Relaxed structures: Fm-3m NaBr(110) on I-42d CdGeAs2(110)

2 cells of NaBr(110) on 1 of CdGeAs2(110), with [1-12] along [1-11]; the film is strained by +1.2% and −4.4% in the plane and +0.6% along its normal. The learned potential PET-MAD placed the film on the substrate, for up to three pairs of terminations. DFT then relaxed up to 6 Å on each side of the interface, with the rest of the substrate held and the rest of the film rigid, and the same atoms of each slab alone.

The interface (22 As, 18 Br, 11 Cd, 11 Ge and 18 Na atoms), relaxed in r2SCAN+rVV10:
80
Lattice="7.0349 0 0 -1.9855 6.7489 0 0 0 53.76" pbc="T T F"
As 2.595 6.119 6.537
As -0.196 2.528 6.957
Cd 2.204 3.675 7.411
Ge 6.551 0.163 7.464
As -0.9 5.865 8.96
Cd 1.619 6.717 8.98
Ge 6.009 3.418 9.069
As 3.709 2.598 9.257
As 0.17 2.644 11.081
Cd 0.008 0.012 11.218
Ge 2.498 3.364 11.217
As 2.589 5.811 11.299
As 3.58 2.434 13.189
Ge 3.517 0 13.309
Cd -0.993 3.374 13.309
As -0.786 6.002 13.43
As 2.732 6.002 15.296
Ge 0 0 15.417
Cd 2.525 3.374 15.417
As 0.062 2.434 15.537
As -0.93 5.809 17.403
Cd 3.517 0 17.524
Ge -0.993 3.374 17.524
As 3.725 2.628 17.645
As 0.207 2.628 19.51
Cd 0 0 19.631
Ge 2.525 3.374 19.631
As 2.587 5.809 19.752
As 3.58 2.434 21.617
Ge 3.517 0 21.738
Cd -0.993 3.374 21.738
As -0.786 6.002 21.859
As 2.735 5.997 23.721
Ge -0.002 0.008 23.83
Cd 2.506 3.364 23.842
As 0.041 2.443 23.976
As -0.904 5.813 25.789
Ge 6.033 3.383 25.982
Cd 1.58 6.682 25.99
As 3.729 2.579 26.07
Ge 2.368 3.659 27.735
Cd 6.765 0.077 27.763
As 0.102 2.746 28.053
As 2.367 5.927 28.353
Br 3.125 2.7 30.253
Na 0.823 4.503 30.529
Br -1.352 6.207 30.473
Na 5.372 1.064 30.579
Na 4.369 4.477 32.422
Na 1.852 1.099 32.497
Br -0.412 2.789 32.543
Br 2.117 6.146 32.588
Br 3.114 2.785 34.573
Br -1.404 6.152 34.609
Na 5.368 1.09 34.652
Na 0.847 4.465 34.653
Na 1.846 1.092 36.718
Br -0.409 2.779 36.718
Na 4.371 4.466 36.718
Br 2.116 6.154 36.718
Na 5.364 1.092 38.813
Br 3.109 2.779 38.813
Na 0.853 4.466 38.813
Br -1.402 6.154 38.813
Na 1.846 1.092 40.908
Br -0.409 2.779 40.908
Na 4.371 4.466 40.908
Br 2.116 6.154 40.908
Na 5.367 1.091 42.961
Br 3.114 2.779 43.027
Na 0.857 4.465 42.961
Br -1.397 6.154 43.027
Br -0.402 2.777 45.045
Br 2.123 6.152 45.045
Na 1.857 1.096 45.217
Na 4.382 4.471 45.217
Na 5.372 1.089 46.986
Na 0.862 4.464 46.986
Br 3.12 2.779 47.26
Br -1.39 6.153 47.26

The strained slab of Fm-3m NaBr(110) alone (18 Br and 18 Na atoms), relaxed in r2SCAN+rVV10:
36
Lattice="7.0349 0 0 -1.9855 6.7489 0 0 0 30.24" pbc="T T F"
Br 3.106 2.765 6.674
Br -1.404 6.14 6.674
Na 5.361 1.08 6.945
Na 0.851 4.454 6.945
Na 1.843 1.082 8.716
Na 4.368 4.456 8.716
Br -0.413 2.768 8.887
Br 2.112 6.142 8.887
Br 3.101 2.769 10.909
Br -1.409 6.143 10.909
Na 5.356 1.082 10.969
Na 0.845 4.456 10.969
Na 1.835 1.082 13.024
Br -0.42 2.769 13.024
Na 4.36 4.457 13.024
Br 2.105 6.144 13.024
Na 5.353 1.082 15.119
Br 3.098 2.769 15.119
Na 0.843 4.457 15.119
Br -1.413 6.144 15.119
Na 1.835 1.082 17.215
Br -0.42 2.769 17.215
Na 4.36 4.457 17.215
Br 2.105 6.144 17.215
Na 5.356 1.081 19.267
Br 3.103 2.769 19.333
Na 0.846 4.455 19.267
Br -1.407 6.144 19.333
Br -0.413 2.768 21.351
Br 2.112 6.142 21.351
Na 1.846 1.086 21.523
Na 4.371 4.461 21.523
Na 5.361 1.08 23.293
Na 0.851 4.454 23.293
Br 3.109 2.769 23.566
Br -1.401 6.144 23.566
